Relaxed structures from a DFT study of a C dangling bond (backed by three Si) near the interface of SiO2 on the polar faces of 4H-SiC (model 3)

They can include metastable forms and reference structures, such as a clean host or a free molecule. Learned potentials proposed many of the starting structures, and made any amorphous part.

A reaction's end (C91H8O62Si119, charge +1, net moment 1 μB), relaxed in r2SCAN:
280
Lattice="11.0972 0 0 -0.4268 11.089 0 -0.2774 0.1456 26.3739" pbc="T T T"
C 4.127 4.502 0.591
C 3.276 7.493 0.576
C 0.038 0.053 0.735
C 8.033 0.791 0.659
C 5.032 1.531 0.683
C 1.966 2.176 0.727
C 10.133 3.012 0.715
C 7.138 3.768 0.663
C 1.16 5.22 0.729
C 6.314 6.713 0.745
C 5.511 9.65 0.664
C 9.3 5.969 0.778
C 0.335 8.175 0.775
C 8.51 8.984 0.803
C 2.419 10.422 0.82
Si 3.723 2.762 1.221
Si 9.766 1.266 1.264
Si 6.741 2.033 1.295
Si 0.722 3.503 1.327
Si 8.848 4.246 1.308
Si 5.853 4.986 1.291
Si 2.87 5.745 1.253
Si 8.029 7.207 1.329
Si 5.014 7.947 1.287
Si 4.197 10.89 1.271
Si -0.105 6.458 1.354
Si 2.026 8.658 1.363
Si 10.225 9.445 1.394
Si 7.173 10.188 1.356
Si 1.612 0.544 1.615
C 9.733 1.276 3.189
C 6.73 2.023 3.187
C 3.724 2.763 3.151
C 0.752 3.498 3.216
C 8.859 4.237 3.203
C 5.862 4.982 3.182
C 2.888 5.733 3.166
C -0.093 6.46 3.238
C 8.02 7.217 3.217
C 5.013 7.943 3.186
C 2.042 8.671 3.248
C 7.169 10.163 3.229
C 4.172 10.891 3.187
C 10.18 9.426 3.271
C 1.616 0.544 3.401
Si 6.304 0.3 3.839
Si 8.44 2.511 3.828
Si 5.44 3.259 3.809
Si 2.463 4.005 3.819
Si 7.578 5.477 3.828
Si 4.587 6.218 3.822
Si 6.725 8.433 3.839
Si 3.348 1.051 3.876
Si 0.31 1.795 3.9
Si 10.566 4.739 3.851
Si 1.613 6.946 3.862
Si 9.726 7.697 3.87
Si 3.747 9.171 3.851
Si 0.767 9.886 3.939
Si 8.879 10.653 3.865
C 6.305 0.294 5.732
C 8.441 2.512 5.727
C 5.446 3.256 5.71
C 2.467 4.001 5.724
C 10.577 4.739 5.745
C 7.582 5.475 5.724
C 4.591 6.217 5.72
C 6.726 8.427 5.734
C 3.744 9.173 5.747
C 3.333 1.045 5.763
C 0.325 1.788 5.778
C 1.616 6.952 5.754
C 9.724 7.695 5.761
C 0.765 9.901 5.811
C 8.873 10.647 5.757
Si 6.728 2.021 6.345
Si 5.871 4.983 6.344
Si 1.617 0.553 6.402
Si 9.718 1.284 6.38
Si 3.747 2.773 6.365
Si 0.764 3.514 6.382
Si 8.869 4.242 6.353
Si 2.894 5.72 6.371
Si -0.089 6.465 6.385
Si 8.013 7.2 6.365
Si 5.019 7.935 6.367
Si 2.047 8.669 6.407
Si 10.148 9.414 6.41
Si 7.161 10.147 6.367
Si 4.177 10.893 6.379
C 6.725 2.018 8.227
C 3.738 2.773 8.246
C 8.876 4.248 8.234
C 5.867 4.985 8.231
C 8.018 7.202 8.248
C 1.61 0.554 8.295
C 9.721 1.279 8.255
C 0.766 3.514 8.27
C 2.887 5.724 8.261
C -0.086 6.475 8.275
C 5.014 7.933 8.256
C 2.04 8.675 8.295
C 10.149 9.419 8.3
C 7.161 10.139 8.254
C 4.167 10.891 8.26
Si 7.161 3.752 8.836
Si 10.995 0.056 8.934
Si 8.013 0.78 8.864
Si 5.009 1.534 8.873
Si 2.046 2.281 8.921
Si 10.152 3.002 8.877
Si 4.159 4.487 8.889
Si 1.187 5.238 8.915
Si 9.305 5.979 8.883
Si 6.313 6.711 8.87
Si 3.312 7.437 8.924
Si 0.335 8.195 8.948
Si 8.448 8.914 8.923
Si 5.45 9.655 8.886
Si 2.463 10.401 8.919
C 8.005 0.769 10.735
C 7.164 3.755 10.698
C 6.321 6.715 10.747
C -0.111 0.065 10.842
C 4.997 1.535 10.755
C 2.047 2.289 10.827
C 10.151 2.993 10.755
C 4.148 4.49 10.781
C 1.179 5.243 10.813
C 9.321 5.984 10.768
C 3.301 7.434 10.832
C 8.458 8.905 10.835
C 5.445 9.65 10.769
C 2.457 10.407 10.811
C 0.339 8.21 10.867
Si 6.723 2.024 11.29
Si 8.88 4.249 11.317
Si 5.876 4.988 11.314
Si 1.608 0.562 11.447
Si 9.667 1.294 11.435
Si 0.741 3.518 11.42
Si 8.024 7.161 11.445
Si 5.024 7.921 11.399
Si 7.155 10.139 11.395
Si 4.173 10.893 11.398
Si 3.763 2.782 11.475
Si 2.874 5.705 11.483
Si -0.085 6.481 11.473
Si 2.052 8.7 11.5
Si 10.151 9.439 11.524
C 6.719 2.001 13.098
C 8.909 4.257 13.136
C 5.86 4.99 13.128
C 1.61 0.593 13.327
C 0.712 3.522 13.297
C 5.031 7.885 13.27
C 7.143 10.113 13.267
C 4.194 10.887 13.278
C 9.616 1.303 13.357
C 2.869 5.681 13.439
C -0.059 6.491 13.39
C 8.031 7.113 13.37
C 2.084 8.727 13.431
C 3.796 2.786 13.451
C 10.158 9.464 13.484
Si 6.325 0.338 13.782
Si 3.363 1.029 13.927
Si 0.242 1.801 13.853
Si 8.284 2.66 13.871
Si 5.651 3.305 13.9
Si 10.515 4.764 13.898
Si 7.538 5.27 13.893
Si 4.636 6.144 13.874
Si 6.742 8.356 13.857
Si 1.655 7.003 14.046
Si 9.719 7.688 14.028
Si 3.857 9.167 13.973
Si 8.78 10.665 14.01
Si 2.39 3.92 14.052
Si 0.811 9.999 14.079
C 7.166 3.734 15.117
O 6.45 0.56 15.396
O 3.428 0.849 15.547
O 0.093 1.872 15.464
O 10.202 4.825 15.523
O 4.858 5.941 15.483
H 9.705 7.656 15.51
O 6.702 8.255 15.48
O 4.227 9.152 15.602
O 8.458 10.679 15.641
O 2.052 3.641 15.682
O 1.787 7.207 15.678
O 1.019 10.249 15.721
H 7.17 3.728 16.203
Si 1.016 2.652 16.534
Si 5.546 8.749 16.507
Si 7.111 11.106 16.465
Si 2.406 0.171 16.606
Si 10.508 4.885 17.111
Si 4.709 6.045 17.083
Si 1.868 6.757 17.234
O 1.71 1.45 17.346
O 6.298 9.955 17.289
O 7.916 1.207 17.468
O 0.006 3.435 17.523
O 0.581 5.886 17.49
O 3.174 5.86 17.491
O 5.2 7.536 17.516
O 5.519 4.864 17.804
O 2.736 10.531 17.816
O 9.318 5.492 18.03
O 1.839 7.853 18.421
Si 7.612 1.67 18.966
O 7.047 3.182 19.013
Si 5.733 4.102 19.212
Si 9.631 6.27 19.449
O 10.515 7.647 19.424
Si 2.594 10.53 19.431
O 4.476 3.171 19.629
O 6.544 0.679 19.694
Si 0.916 8.22 19.717
O 9.008 1.615 19.785
O 1.166 9.831 19.837
O 3.845 9.614 19.922
O 8.185 6.677 20.023
O 3.079 0.936 20.069
O 5.988 5.215 20.354
O 10.431 5.17 20.353
O 5.887 7.87 20.515
Si 3.861 2.178 20.764
Si 6.778 6.553 20.795
Si 4.787 8.934 21.046
O 1.363 7.621 21.168
Si 6.292 0.598 21.306
Si 9.063 1.696 21.39
O 5.043 1.547 21.679
O 2.934 3.046 21.759
O 9.415 3.194 21.841
Si 10.365 4.495 21.819
O 5.59 10.158 21.764
O 10.144 0.668 22.002
O 7.621 1.225 21.992
O 2.803 5.697 22.094
O 3.821 8.129 22.055
Si 2.474 7.275 22.291
O 0.701 4.135 22.446
O 7.113 6.392 22.378
Si 2.303 4.251 22.619
O 9.661 5.575 22.775
O 8.737 9.64 23.248
Si 8.271 6.003 23.425
Si 9.505 11.057 23.432
O 2.017 7.596 23.857
O -0.122 11.005 24.109
O 2.711 4.19 24.208
O 8.675 7.282 24.313
Si 8.061 8.742 24.411
O 9.047 0.832 24.468
O 7.792 4.913 24.495
O 6.454 8.618 24.521
O 5.291 4.14 24.598
O 7.151 2.433 24.655
O 3.958 9.123 24.682
O 5.967 11.108 24.657
O 4.09 6.413 24.754
Si 3.174 7.736 25.033
Si 3.926 4.829 25.092
Si 7.602 0.995 25.175
Si 6.771 3.884 25.18
Si 5.389 9.68 25.177
Si 0.813 0.388 25.551
O 1.38 1.962 25.701
O 8.546 9.442 25.783
O 1.761 10.575 25.785
H 4.763 1.658 25.958
H 9.887 3.182 25.99
H 0.829 5.358 26.003
H 6.056 6.858 26.024
H 9.055 6.13 26.063
H 0.055 8.331 26.05

A reaction's end (C91H8O62Si119, charge +1, net moment 1 μB), relaxed in r2SCAN:
280
Lattice="11.0972 0 0 -0.4268 11.089 0 -0.2774 0.1456 26.3739" pbc="T T T"
H 6.339 3.112 0.433
C 7.116 3.906 0.553
C 4.13 4.497 0.571
C 3.255 7.489 0.577
C 0.036 0.045 0.744
C 8.046 0.758 0.671
C 5.029 1.506 0.712
C 1.958 2.176 0.737
C 10.12 2.99 0.714
C 1.143 5.21 0.725
C 5.494 9.657 0.675
C 9.274 5.94 0.767
C 0.316 8.161 0.779
C 8.514 8.977 0.801
C 2.398 10.401 0.833
C 6.289 6.765 0.891
Si 3.706 2.756 1.23
Si 2.853 5.739 1.246
Si 9.786 1.246 1.284
Si 0.723 3.49 1.327
Si 8.862 4.217 1.32
Si 5.806 5.057 1.291
Si 8.032 7.206 1.321
Si 4.972 7.97 1.298
Si 4.163 10.856 1.296
Si 6.73 1.784 1.421
Si -0.117 6.443 1.354
Si 2.009 8.648 1.372
Si 10.226 9.439 1.404
Si 7.167 10.139 1.377
Si 1.619 0.539 1.616
C 9.726 1.263 3.198
C 6.726 2.007 3.224
C 3.715 2.754 3.152
C 0.739 3.488 3.217
C 8.838 4.218 3.198
C 5.852 4.972 3.18
C 2.877 5.722 3.16
C -0.109 6.447 3.235
C 8.013 7.209 3.218
C 4.993 7.941 3.203
C 7.158 10.149 3.241
C 4.158 10.878 3.203
C 2.026 8.658 3.255
C 10.17 9.417 3.277
C 1.608 0.535 3.404
Si 5.417 3.254 3.82
Si 2.449 3.996 3.824
Si 7.569 5.47 3.831
Si 4.569 6.212 3.83
Si 6.287 0.26 3.877
Si 3.333 1.041 3.89
Si 0.31 1.784 3.91
Si 8.451 2.497 3.851
Si 10.56 4.727 3.855
Si 1.6 6.934 3.866
Si 9.723 7.687 3.878
Si 6.714 8.416 3.852
Si 3.723 9.159 3.873
Si 0.759 9.878 3.948
Si 8.877 10.639 3.88
C 6.295 0.283 5.75
C 8.433 2.503 5.735
C 5.438 3.248 5.711
C 2.456 3.992 5.724
C 10.565 4.73 5.744
C 7.573 5.466 5.723
C 4.58 6.208 5.722
C 6.716 8.417 5.74
C 3.324 1.038 5.769
C 0.316 1.779 5.783
C 1.605 6.941 5.756
C 9.715 7.686 5.764
C 3.731 9.165 5.76
C 0.755 9.893 5.816
C 8.864 10.638 5.764
Si 1.605 0.544 6.412
Si 9.711 1.274 6.392
Si 6.719 2.015 6.358
Si 3.735 2.767 6.373
Si 0.752 3.506 6.388
Si 8.859 4.237 6.362
Si 5.861 4.978 6.351
Si 2.881 5.713 6.378
Si -0.101 6.455 6.391
Si 8.004 7.191 6.372
Si 5.008 7.927 6.378
Si 2.032 8.659 6.417
Si 10.139 9.405 6.419
Si 7.154 10.135 6.382
Si 4.161 10.885 6.395
C 6.717 2.012 8.232
C 3.731 2.766 8.249
C 8.868 4.241 8.236
C 5.86 4.978 8.232
C 1.602 0.547 8.299
C 9.713 1.272 8.26
C 0.758 3.507 8.271
C 2.879 5.717 8.264
C -0.094 6.467 8.277
C 8.01 7.195 8.251
C 5.006 7.925 8.26
C 2.031 8.666 8.3
C 10.141 9.411 8.304
C 7.153 10.132 8.261
C 4.158 10.884 8.268
Si 7.152 3.747 8.841
Si 10.986 0.05 8.939
Si 8.005 0.775 8.871
Si 5 1.53 8.88
Si 2.037 2.276 8.924
Si 10.143 2.997 8.881
Si 4.15 4.483 8.893
Si 1.177 5.232 8.918
Si 9.296 5.972 8.888
Si 6.305 6.705 8.875
Si 3.303 7.431 8.93
Si 8.44 8.907 8.93
Si 5.441 9.649 8.894
Si 2.453 10.394 8.926
Si 0.326 8.188 8.953
C 7.999 0.765 10.738
C 7.157 3.75 10.701
C 6.314 6.71 10.75
C 10.979 0.06 10.845
C 4.991 1.531 10.759
C 2.042 2.284 10.828
C 10.145 2.988 10.756
C 4.143 4.485 10.783
C 1.173 5.237 10.813
C 9.314 5.979 10.769
C 3.296 7.428 10.835
C 8.451 8.9 10.839
C 5.439 9.645 10.774
C 2.452 10.402 10.816
C 0.333 8.205 10.868
Si 6.718 2.017 11.293
Si 8.876 4.242 11.318
Si 5.871 4.981 11.316
Si 1.603 0.555 11.448
Si 9.663 1.288 11.435
Si 0.737 3.511 11.418
Si 8.02 7.154 11.447
Si 5.02 7.915 11.401
Si 7.151 10.134 11.398
Si 4.169 10.887 11.401
Si 3.758 2.776 11.475
Si 2.869 5.698 11.483
Si -0.089 6.475 11.47
Si 2.047 8.693 11.501
Si 10.146 9.433 11.525
C 6.714 1.999 13.101
C 8.903 4.255 13.137
C 5.855 4.988 13.131
C 1.605 0.589 13.328
C 0.708 3.518 13.294
C 5.027 7.884 13.272
C 7.138 10.112 13.271
C 4.19 10.886 13.282
C 9.611 1.3 13.357
C 2.864 5.677 13.439
C -0.063 6.488 13.385
C 8.025 7.111 13.372
C 2.08 8.723 13.434
C 3.79 2.784 13.451
C 10.154 9.46 13.486
Si 6.323 0.336 13.785
Si 0.238 1.796 13.85
Si 3.359 1.028 13.924
Si 8.283 2.655 13.869
Si 5.646 3.302 13.9
Si 10.514 4.76 13.886
Si 7.535 5.266 13.891
Si 4.631 6.142 13.871
Si 6.738 8.354 13.857
Si 2.386 3.916 14.049
Si 1.65 6.996 14.04
Si 9.715 7.683 14.026
Si 3.853 9.164 13.973
Si 8.778 10.662 14.008
Si 0.806 9.994 14.077
C 7.163 3.731 15.117
O 6.452 0.564 15.4
O 3.422 0.854 15.547
O 0.088 1.867 15.462
O 10.217 4.828 15.514
O 4.855 5.948 15.482
H 9.704 7.649 15.508
O 6.7 8.26 15.482
O 4.223 9.154 15.604
O 8.46 10.678 15.643
O 2.046 3.639 15.682
O 1.776 7.194 15.676
O 1.018 10.245 15.722
H 7.17 3.726 16.203
Si 1.01 2.649 16.53
Si 5.545 8.757 16.506
Si 7.115 11.109 16.466
Si 2.401 0.173 16.6
Si 10.515 4.888 17.098
Si 4.711 6.056 17.079
Si 1.87 6.754 17.231
O 1.702 1.448 17.347
O 6.298 9.962 17.293
O 7.934 1.205 17.475
O -0.003 3.433 17.518
O 0.59 5.877 17.511
O 3.178 5.862 17.495
O 5.198 7.546 17.518
O 5.529 4.882 17.803
O 2.739 10.54 17.813
O 9.313 5.516 17.991
O 1.847 7.862 18.41
Si 7.63 1.69 18.963
O 7.061 3.2 19.006
Si 5.747 4.12 19.206
Si 9.643 6.284 19.408
O 10.526 7.661 19.418
Si 2.598 10.549 19.424
O 4.494 3.186 19.63
O 6.566 0.7 19.7
Si 0.93 8.23 19.706
O 9.019 1.659 19.8
O 1.178 9.839 19.838
O 3.859 9.651 19.926
O 8.198 6.694 19.988
O 3.076 0.958 20.058
O 10.446 5.159 20.285
O 6.005 5.234 20.352
O 5.894 7.897 20.488
Si 3.868 2.191 20.754
Si 6.792 6.585 20.759
Si 4.804 8.963 21.038
O 1.384 7.624 21.155
Si 6.304 0.623 21.307
Si 9.062 1.751 21.405
O 5.04 1.551 21.678
O 2.946 3.062 21.752
Si 10.397 4.54 21.772
O 5.621 10.177 21.764
O 9.426 3.25 21.861
O 10.129 0.71 22.025
O 7.614 1.287 22.005
O 2.847 5.72 22.087
O 3.84 8.159 22.053
O 7.146 6.458 22.345
Si 2.497 7.294 22.279
O 0.725 4.18 22.417
Si 2.326 4.277 22.6
O 9.73 5.695 22.674
Si 8.337 6.065 23.345
O 8.697 9.673 23.258
Si 9.485 11.082 23.443
O 2.027 7.602 23.845
O -0.147 11.005 24.12
O 2.733 4.213 24.193
O 7.915 4.868 24.334
O 8.686 7.298 24.315
Si 8.048 8.751 24.42
O 9.03 0.869 24.48
O 5.325 4.233 24.517
O 6.446 8.602 24.558
O 7.093 2.442 24.717
O 3.945 9.146 24.69
O 5.963 11.102 24.671
O 4.107 6.451 24.772
Si 6.815 3.969 25.037
Si 3.163 7.756 25.037
Si 3.943 4.865 25.067
Si 7.586 0.997 25.182
Si 5.38 9.671 25.192
Si 0.815 0.385 25.555
O 1.359 1.96 25.695
O 8.54 9.458 25.787
O 1.739 10.541 25.785
H 4.799 1.602 25.989
H 9.882 3.155 25.99
H 0.812 5.346 25.999
H 9.044 6.1 26.052
H 0.043 8.326 26.055

A reaction's end (C91H8O62Si119, charge +1, net moment 1 μB), relaxed in HSE06:
280
Lattice="11.0972 0 0 -0.4268 11.089 0 -0.2774 0.1456 26.3739" pbc="T T T"
C 4.122 4.503 0.606
C 3.274 7.502 0.585
C 8.031 0.788 0.676
C 5.038 1.534 0.699
C 1.982 2.145 0.719
C 10.133 3.004 0.734
C 7.137 3.767 0.679
C 1.163 5.205 0.746
C 5.51 9.649 0.682
C 0.025 0.047 0.752
C 9.298 5.966 0.79
C 6.311 6.712 0.762
C 0.332 8.172 0.786
C 8.506 8.976 0.81
C 2.422 10.455 0.799
Si 3.736 2.766 1.248
Si 9.75 1.265 1.294
Si 6.745 2.035 1.317
Si 8.844 4.246 1.33
Si 5.852 4.986 1.309
Si 2.869 5.744 1.277
Si 5.015 7.946 1.309
Si 4.214 10.895 1.294
Si 0.706 3.501 1.367
Si -0.11 6.447 1.376
Si 8.025 7.202 1.352
Si 2.014 8.645 1.385
Si 10.211 9.43 1.419
Si 7.176 10.183 1.374
Si 1.574 0.531 1.654
C 9.729 1.274 3.204
C 6.729 2.023 3.2
C 3.721 2.762 3.161
C 0.751 3.491 3.233
C 8.857 4.236 3.216
C 5.859 4.981 3.194
C 2.886 5.735 3.178
C -0.094 6.459 3.25
C 8.017 7.215 3.231
C 5.009 7.943 3.198
C 7.167 10.162 3.24
C 4.168 10.891 3.196
C 2.04 8.678 3.252
C 10.176 9.424 3.284
C 1.61 0.542 3.422
Si 8.437 2.51 3.846
Si 5.441 3.258 3.825
Si 2.464 4.005 3.837
Si 7.576 5.475 3.843
Si 4.587 6.217 3.837
Si 6.305 0.299 3.853
Si 3.349 1.05 3.891
Si 0.302 1.793 3.925
Si 10.562 4.738 3.869
Si 1.612 6.944 3.875
Si 9.722 7.693 3.887
Si 6.724 8.431 3.854
Si 3.749 9.171 3.866
Si 8.875 10.65 3.883
Si 0.761 9.881 3.961
C 6.303 0.293 5.738
C 8.439 2.511 5.734
C 5.444 3.255 5.716
C 2.465 4.002 5.73
C 7.58 5.474 5.731
C 4.589 6.217 5.726
C 6.723 8.427 5.74
C 3.331 1.046 5.768
C 0.322 1.788 5.79
C 10.576 4.739 5.752
C 1.615 6.954 5.758
C 9.722 7.695 5.768
C 3.741 9.174 5.752
C 0.763 9.9 5.821
C 8.871 10.646 5.764
Si 1.614 0.553 6.413
Si 9.713 1.283 6.391
Si 6.725 2.021 6.353
Si 3.745 2.774 6.373
Si 0.762 3.516 6.392
Si 8.866 4.243 6.361
Si 5.868 4.984 6.352
Si 2.892 5.723 6.379
Si -0.092 6.466 6.393
Si 8.009 7.199 6.372
Si 5.017 7.936 6.375
Si 2.046 8.67 6.417
Si 10.144 9.414 6.421
Si 7.158 10.147 6.375
Si 4.174 10.894 6.387
C 6.724 2.018 8.227
C 3.737 2.772 8.246
C 8.876 4.248 8.234
C 5.866 4.985 8.23
C 8.018 7.203 8.247
C 1.609 0.554 8.296
C 9.72 1.279 8.257
C 0.766 3.514 8.271
C 2.886 5.725 8.261
C -0.085 6.476 8.274
C 5.013 7.933 8.255
C 2.04 8.675 8.296
C 10.149 9.419 8.301
C 7.16 10.139 8.254
C 4.166 10.891 8.26
Si 7.16 3.753 8.833
Si 10.993 0.057 8.934
Si 8.012 0.781 8.863
Si 5.007 1.537 8.872
Si 2.045 2.283 8.922
Si 10.15 3.003 8.876
Si 4.156 4.489 8.888
Si 1.185 5.24 8.915
Si 9.304 5.98 8.881
Si 6.312 6.712 8.867
Si 3.311 7.438 8.925
Si 0.334 8.196 8.949
Si 8.447 8.915 8.923
Si 5.448 9.657 8.885
Si 2.462 10.402 8.92
C 8.006 0.769 10.728
C 4.996 1.536 10.749
C 10.152 2.993 10.748
C 7.165 3.755 10.69
C 6.321 6.716 10.738
C -0.111 0.067 10.837
C 2.049 2.291 10.823
C 4.147 4.49 10.774
C 1.18 5.244 10.807
C 9.323 5.985 10.759
C 3.302 7.434 10.827
C 8.459 8.905 10.829
C 5.446 9.65 10.764
C 2.458 10.408 10.807
C 0.34 8.212 10.861
Si 6.725 2.022 11.275
Si 8.884 4.248 11.304
Si 5.877 4.987 11.298
Si 1.61 0.562 11.437
Si 9.669 1.294 11.425
Si 0.742 3.518 11.409
Si 8.027 7.159 11.433
Si 5.027 7.919 11.387
Si 7.158 10.139 11.383
Si 4.175 10.893 11.389
Si 3.765 2.781 11.468
Si 2.875 5.704 11.474
Si -0.083 6.481 11.462
Si 2.054 8.699 11.492
Si 10.153 9.44 11.514
C 6.72 2.001 13.08
C 8.912 4.26 13.121
C 5.86 4.992 13.109
C 1.61 0.597 13.315
C 9.613 1.308 13.345
C 0.712 3.526 13.284
C 5.033 7.885 13.255
C 7.145 10.113 13.252
C 4.196 10.889 13.268
C 3.8 2.788 13.441
C 2.868 5.682 13.428
C -0.057 6.495 13.375
C 8.032 7.11 13.353
C 2.087 8.73 13.422
C 10.16 9.467 13.469
Si 6.33 0.338 13.764
Si 0.242 1.804 13.834
Si 8.285 2.661 13.846
Si 6.746 8.355 13.832
Si 3.366 1.03 13.912
Si 5.655 3.307 13.875
Si 10.517 4.768 13.882
Si 7.54 5.268 13.867
Si 4.637 6.143 13.855
Si 2.393 3.92 14.032
Si 1.655 7.004 14.03
Si 9.718 7.69 14.006
Si 3.863 9.166 13.957
Si 8.782 10.667 13.989
Si 0.812 10.002 14.062
C 7.167 3.735 15.087
O 6.46 0.561 15.376
O 0.093 1.879 15.443
O 3.426 0.849 15.532
O 10.212 4.843 15.511
O 4.86 5.935 15.463
H 9.699 7.66 15.487
O 6.716 8.252 15.455
O 4.24 9.144 15.584
O 8.464 10.68 15.621
O 2.053 3.642 15.661
O 1.774 7.206 15.665
O 1.019 10.255 15.705
H 7.17 3.73 16.171
Si 7.117 11.101 16.439
Si 1.017 2.658 16.508
Si 5.562 8.742 16.478
Si 2.4 0.179 16.586
Si 10.521 4.895 17.095
Si 4.716 6.046 17.059
Si 1.869 6.767 17.22
O 1.707 1.459 17.323
O 6.309 9.948 17.262
O 7.916 1.195 17.453
O 0.011 3.442 17.5
O 0.594 5.886 17.495
O 3.182 5.886 17.477
O 5.225 7.529 17.489
O 5.508 4.858 17.789
O 2.72 10.547 17.81
O 9.336 5.499 18.026
O 1.835 7.86 18.412
Si 7.611 1.662 18.944
O 7.044 3.171 18.995
Si 5.738 4.101 19.192
Si 9.635 6.283 19.439
O 10.523 7.655 19.429
Si 2.588 10.542 19.421
O 4.481 3.18 19.633
O 6.544 0.679 19.68
Si 0.923 8.227 19.71
O 9.006 1.595 19.768
O 1.17 9.835 19.838
O 3.839 9.626 19.917
O 8.188 6.704 19.998
O 3.076 0.945 20.067
O 6.01 5.217 20.326
O 10.412 5.192 20.37
O 5.88 7.869 20.506
Si 3.864 2.184 20.758
Si 6.785 6.56 20.768
Si 4.786 8.941 21.029
O 1.376 7.63 21.163
Si 6.294 0.601 21.287
Si 9.066 1.679 21.369
O 5.046 1.545 21.667
O 5.596 10.161 21.744
O 2.946 3.053 21.763
O 9.447 3.167 21.814
Si 10.365 4.487 21.815
O 10.135 0.648 22.005
O 7.623 1.225 21.975
O 3.826 8.143 22.05
O 2.81 5.708 22.102
O 7.125 6.39 22.35
Si 2.484 7.285 22.285
O 0.71 4.145 22.433
Si 2.308 4.259 22.613
O 9.645 5.518 22.81
O 8.753 9.628 23.27
Si 8.254 5.992 23.418
Si 9.495 11.053 23.436
O 2.038 7.601 23.858
O -0.128 11.023 24.126
O 2.702 4.196 24.209
O 8.67 7.271 24.3
Si 8.068 8.731 24.427
O 9.041 0.814 24.484
O 7.732 4.939 24.503
O 6.463 8.63 24.542
O 5.267 4.096 24.628
O 7.175 2.44 24.674
O 3.966 9.12 24.704
O 5.96 11.115 24.685
O 4.095 6.401 24.776
Si 3.187 7.727 25.038
Si 3.916 4.817 25.104
Si 7.6 0.996 25.194
Si 6.757 3.88 25.196
Si 5.394 9.682 25.198
Si 0.771 0.392 25.575
O 1.406 1.951 25.747
O 8.557 9.41 25.805
O 1.775 10.644 25.82
H 4.77 1.662 25.975
H 9.885 3.179 26.011
H 0.828 5.339 26.023
H 6.054 6.86 26.042
H 9.046 6.132 26.075
H 0.045 8.32 26.063
